Relaxed crystal structures

Pb2V3O9 (P1), relaxed in r2SCAN+U:
{"group": "P1", "cell": {"a": 6.997, "b": 7.43, "c": 8.975, "alpha": 101.9, "beta": 103.25, "gamma": 116.11}, "sites": [["Pb", "1a", 0, 0, 0], ["Pb", "1a", 0.2333, 0.7157, 0.3358], ["Pb", "1a", 0.5862, 0.5599, 0.1477], ["Pb", "1a", 0.8171, 0.265, 0.4795], ["V", "1a", 0.2634, 0.2263, 0.4023], ["V", "1a", 0.4054, 0.6624, 0.7298], ["V", "1a", 0.4149, 0.1729, 0.7515], ["V", "1a", 0.5569, 0.0428, 0.0785], ["V", "1a", 0.8208, 0.7853, 0.562], ["V", "1a", 1.0028, 0.4826, 0.9197], ["O", "1a", 0.0766, 0.0226, 0.6566], ["O", "1a", 0.1165, 0.5406, 0.7714], ["O", "1a", 0.195, 0.4679, 0.0681], ["O", "1a", 0.2302, 0.4301, 0.5126], ["O", "1a", 0.3889, 0.313, 0.2745], ["O", "1a", 0.3813, 0.8486, 0.6693], ["O", "1a", 0.3874, 0.1076, 0.9505], ["O", "1a", 0.4277, 0.1569, 0.531], ["O", "1a", 0.4511, 0.4141, 0.8136], ["O", "1a", 0.4376, 0.9554, 0.2094], ["O", "1a", 0.587, 0.8377, 0.9657], ["O", "1a", 0.6266, 0.798, 0.4135], ["O", "1a", 0.7034, 0.7218, 0.7072], ["O", "1a", 0.7427, 0.2495, 0.8276], ["O", "1a", 0.8121, 0.2614, 0.1936], ["O", "1a", 0.8671, 0.5971, 0.4637], ["O", "1a", 0.9625, 0.6747, 0.0191], ["O", "1a", 1.0085, 1.0066, 0.2855]]}

Fe2V3O8 (Cmc21), relaxed in r2SCAN+U:
{"group": "Cmc2_1", "cell": {"a": 6.006, "b": 9.97, "c": 9.271}, "sites": [["Fe", "4a", 0, 0.163, 0], ["Fe", "4a", 0, 0.1767, 0.3956], ["V", "4a", 0, 0.3422, 0.7291], ["V", "8b", 0.2456, 0.4188, 0.2163], ["O", "4a", 0, 0.0191, 0.8439], ["O", "4a", 0, 0.174, 0.6156], ["O", "4a", 0, 0.3219, 0.129], ["O", "4a", 0, 0.4881, 0.329], ["O", "8b", 0.2152, 0.2423, 0.8529], ["O", "8b", 0.2445, 0.071, 0.1162]]}

Mn2V3O8 (P63mc), relaxed in r2SCAN+U:
{"group": "P6_3mc", "cell": {"a": 5.863, "c": 9.642}, "sites": [["Mn", "2b", "1/3", "2/3", 0.94], ["Mn", "2b", "1/3", "2/3", 0.5442], ["V", "6c", 0.1623, 0.8377, 0.2581], ["O", "2a", 0, 0, 0.3634], ["O", "2b", "1/3", "2/3", 0.1507], ["O", "6c", 0.4798, 0.5202, 0.3747], ["O", "6c", 0.1583, 0.8417, 0.6581]]}

Fe5V3O12 (P21), relaxed in r2SCAN+U:
{"group": "P2_1", "cell": {"a": 8.745, "b": 9.478, "c": 5.15, "beta": 89.82}, "sites": [["Fe", "2a", 0.1481, -0.0003, 0.1867], ["Fe", "2a", 0.3478, 0, 0.6884], ["Fe", "2a", 0.1541, 0.5876, 0.188], ["Fe", "2a", 0.347, 0.5867, 0.6848], ["Fe", "2a", 0.0295, 0.7979, 0.6778], ["V", "2a", 0.4774, 0.8013, 0.1794], ["V", "2a", 0.1632, 0.3106, 0.8135], ["V", "2a", 0.3389, 0.3097, 0.3139], ["O", "2a", 0.3333, 0.4271, 0.9669], ["O", "2a", 0.1767, 0.4335, 0.4704], ["O", "2a", 0.4871, 0.4309, 0.5142], ["O", "2a", 0.0187, 0.4352, 0.0145], ["O", "2a", 0.9975, 0.208, 0.6586], ["O", "2a", 0.5008, 0.2058, 0.1571], ["O", "2a", 0.1628, 0.2006, 0.1594], ["O", "2a", 0.3375, 0.1998, 0.6573], ["O", "2a", 0.1677, 0.6748, 0.8418], ["O", "2a", 0.3374, 0.6756, 0.3359], ["O", "2a", 0.1674, 0.942, 0.5301], ["O", "2a", 0.328, 0.9391, 0.028]]}
